Relaxed structures: P63/mmc Mg(10-10) on I4/mmm Pt2Si(101)

6 cells of Mg(10-10) on 7 of Pt2Si(101), with [0001] along [15-1]; the film is strained by +1.3% and −1.6% in the plane and +0.3% along its normal. The learned potential PET-MAD placed the film on the substrate, for up to three pairs of terminations. DFT then relaxed up to 6 Å on each side of the interface, with the rest of the substrate held and the rest of the film rigid, and the same atoms of each slab alone.

The interface (Mg60Pt56Si28), relaxed in r2SCAN+rVV10:
144
Lattice="-9.8447 3.5694 0 -7.8758 -7.1388 0 0 0 38.4" pbc="T T F"
Pt -9.848 -5.553 6.948
Pt -15.754 -1.983 6.948
Pt -11.816 -1.983 6.948
Pt -7.878 -1.983 6.948
Pt -3.941 -1.983 6.948
Pt -9.848 1.586 6.948
Pt -5.91 1.586 6.948
Si -7.877 -6.762 7.427
Si -13.784 -3.193 7.427
Si -9.846 -3.193 7.427
Si -5.908 -3.193 7.427
Si -11.815 0.376 7.427
Si -7.877 0.376 7.427
Si -3.939 0.376 7.427
Pt -11.815 -4.35 8.387
Pt -7.877 -4.35 8.387
Pt -13.784 -0.781 8.387
Pt -9.846 -0.781 8.387
Pt -5.909 -0.781 8.387
Pt -1.971 -0.781 8.387
Pt -7.877 2.788 8.387
Pt -7.877 -6.721 9.963
Pt -13.783 -3.152 9.963
Pt -9.845 -3.152 9.963
Pt -5.908 -3.152 9.963
Pt -11.814 0.417 9.963
Pt -7.876 0.417 9.963
Pt -3.939 0.418 9.963
Si -11.814 -4.371 10.796
Si -7.876 -4.371 10.796
Si -13.783 -0.802 10.796
Si -9.845 -0.802 10.796
Si -5.907 -0.802 10.796
Si -1.969 -0.802 10.796
Si -7.876 2.768 10.796
Pt -9.845 -5.586 11.601
Pt -15.752 -2.017 11.601
Pt -11.814 -2.017 11.601
Pt -7.876 -2.017 11.601
Pt -3.938 -2.017 11.601
Pt -9.845 1.553 11.601
Pt -5.907 1.553 11.601
Pt -11.814 -4.5 13.243
Pt -7.876 -4.5 13.243
Pt -13.783 -0.931 13.243
Pt -9.845 -0.931 13.243
Pt -5.907 -0.931 13.243
Pt -1.969 -0.931 13.243
Pt -7.876 2.639 13.243
Si -9.846 -5.725 14.044
Si -7.882 -2.165 14.027
Si -5.898 1.423 14.047
Si -15.735 -2.159 14.069
Si -11.808 -2.163 14.053
Si -3.945 -2.159 14.063
Si -9.851 1.42 14.061
Pt -7.846 -6.968 14.875
Pt -13.76 -3.383 14.905
Pt -9.862 -3.384 14.898
Pt -5.899 -3.389 14.893
Pt -11.808 0.199 14.877
Pt -7.893 0.222 14.86
Pt -3.959 0.165 14.867
Pt -9.841 -5.918 16.439
Pt -7.897 -2.152 16.425
Pt -15.68 -2.265 16.523
Pt -3.911 -2.255 16.537
Pt -11.822 -2.166 16.518
Pt -5.94 1.362 16.479
Pt -9.86 1.369 16.551
Si -3.916 0.078 17.33
Si -11.803 0.151 17.337
Si -7.91 0.202 17.334
Si -7.866 -7.019 17.356
Si -5.872 -3.422 17.36
Si -9.847 -3.312 17.377
Si -13.784 -3.405 17.486
Pt -7.906 -4.59 17.804
Pt -11.777 -4.643 17.871
Pt -5.977 -1.015 18.013
Pt -13.716 -1.061 18.32
Pt -9.798 -1.017 18.251
Pt -7.829 2.495 18.286
Pt -1.999 -1.085 18.354
Mg -9.755 -5.456 19.471
Mg -6.23 -5.395 19.529
Mg -11.611 -2.684 19.578
Mg -7.862 -2.587 19.557
Mg -5.203 1.004 19.605
Mg -4.506 -2.301 19.661
Mg -11.36 0.243 20.038
Mg -9.772 2.78 20.011
Mg -8.152 0.259 20.184
Mg -14.749 -4.068 20.787
Mg -13.692 -1.213 21.007
Mg -2.612 -0.678 21.003
Mg -12.06 -4.684 22.26
Mg -6.259 -3.453 22.399
Mg -5.348 -0.47 22.356
Mg -7.252 -6.362 22.511
Mg -11.129 -1.683 22.544
Mg -10.121 1.333 22.634
Mg -9.193 -4.024 23.279
Mg -3.301 -2.814 23.276
Mg -8.197 -1.115 23.346
Mg -7.194 1.819 23.487
Mg -14.141 -2.376 23.57
Mg -2.284 0.203 23.653
Mg -6.725 -4.943 25.305
Mg -11.648 -3.158 25.305
Mg -5.741 -1.969 25.305
Mg -10.663 -0.184 25.305
Mg -4.756 1.006 25.305
Mg -9.679 2.79 25.305
Mg -9.679 -5.538 26.215
Mg -14.601 -3.753 26.215
Mg -8.694 -2.563 26.215
Mg -2.787 -1.374 26.215
Mg -13.617 -0.779 26.215
Mg -7.71 0.411 26.215
Mg -7.215 -6.43 28.064
Mg -12.138 -4.646 28.064
Mg -6.231 -3.456 28.064
Mg -11.153 -1.671 28.064
Mg -5.246 -0.481 28.064
Mg -10.169 1.303 28.064
Mg -9.185 -4.053 28.926
Mg -3.278 -2.863 28.926
Mg -14.107 -2.268 28.926
Mg -8.2 -1.078 28.926
Mg -2.293 0.112 28.926
Mg -7.216 1.896 28.926
Mg -6.722 -4.948 30.846
Mg -11.644 -3.163 30.846
Mg -5.738 -1.973 30.846
Mg -10.66 -0.188 30.846
Mg -4.753 1.001 30.846
Mg -9.675 2.786 30.846
Mg -9.675 -5.543 31.619
Mg -14.597 -3.758 31.619
Mg -8.69 -2.568 31.619
Mg -2.783 -1.379 31.619
Mg -13.613 -0.784 31.619
Mg -7.706 0.406 31.619

The strained slab of P63/mmc Mg(10-10) alone (Mg60), relaxed in r2SCAN+rVV10:
60
Lattice="-9.8447 3.5694 0 -7.8758 -7.1388 0 0 0 25.6" pbc="T T F"
Mg -6.704 -4.93 6.941
Mg -11.627 -3.145 6.941
Mg -5.72 -1.955 6.941
Mg -10.642 -0.171 6.941
Mg -4.735 1.019 6.941
Mg -9.658 2.804 6.941
Mg -9.659 -5.524 7.714
Mg -14.581 -3.739 7.714
Mg -8.674 -2.55 7.714
Mg -2.767 -1.36 7.714
Mg -13.596 -0.765 7.714
Mg -7.689 0.425 7.714
Mg -7.199 -6.414 9.634
Mg -12.122 -4.629 9.634
Mg -6.215 -3.44 9.634
Mg -11.137 -1.655 9.634
Mg -5.23 -0.465 9.634
Mg -10.153 1.319 9.634
Mg -9.17 -4.033 10.496
Mg -3.263 -2.843 10.496
Mg -14.092 -2.248 10.496
Mg -8.185 -1.058 10.496
Mg -2.278 0.131 10.496
Mg -7.201 1.916 10.496
Mg -6.711 -4.927 12.345
Mg -11.633 -3.142 12.345
Mg -5.727 -1.952 12.345
Mg -10.649 -0.167 12.345
Mg -4.742 1.022 12.345
Mg -9.665 2.807 12.345
Mg -9.665 -5.521 13.254
Mg -14.587 -3.737 13.254
Mg -8.68 -2.547 13.254
Mg -2.773 -1.357 13.254
Mg -13.602 -0.762 13.254
Mg -7.695 0.427 13.254
Mg -7.201 -6.414 15.104
Mg -12.123 -4.629 15.104
Mg -6.216 -3.439 15.104
Mg -11.139 -1.655 15.104
Mg -5.232 -0.465 15.104
Mg -10.154 1.32 15.104
Mg -9.17 -4.036 15.965
Mg -3.263 -2.846 15.965
Mg -14.093 -2.251 15.965
Mg -8.186 -1.062 15.965
Mg -2.279 0.128 15.965
Mg -7.201 1.913 15.965
Mg -6.708 -4.931 17.886
Mg -11.63 -3.147 17.886
Mg -5.723 -1.957 17.886
Mg -10.646 -0.172 17.886
Mg -4.739 1.018 17.886
Mg -9.661 2.802 17.886
Mg -9.66 -5.527 18.659
Mg -14.583 -3.742 18.659
Mg -8.676 -2.552 18.659
Mg -2.769 -1.362 18.659
Mg -13.598 -0.767 18.659
Mg -7.691 0.422 18.659
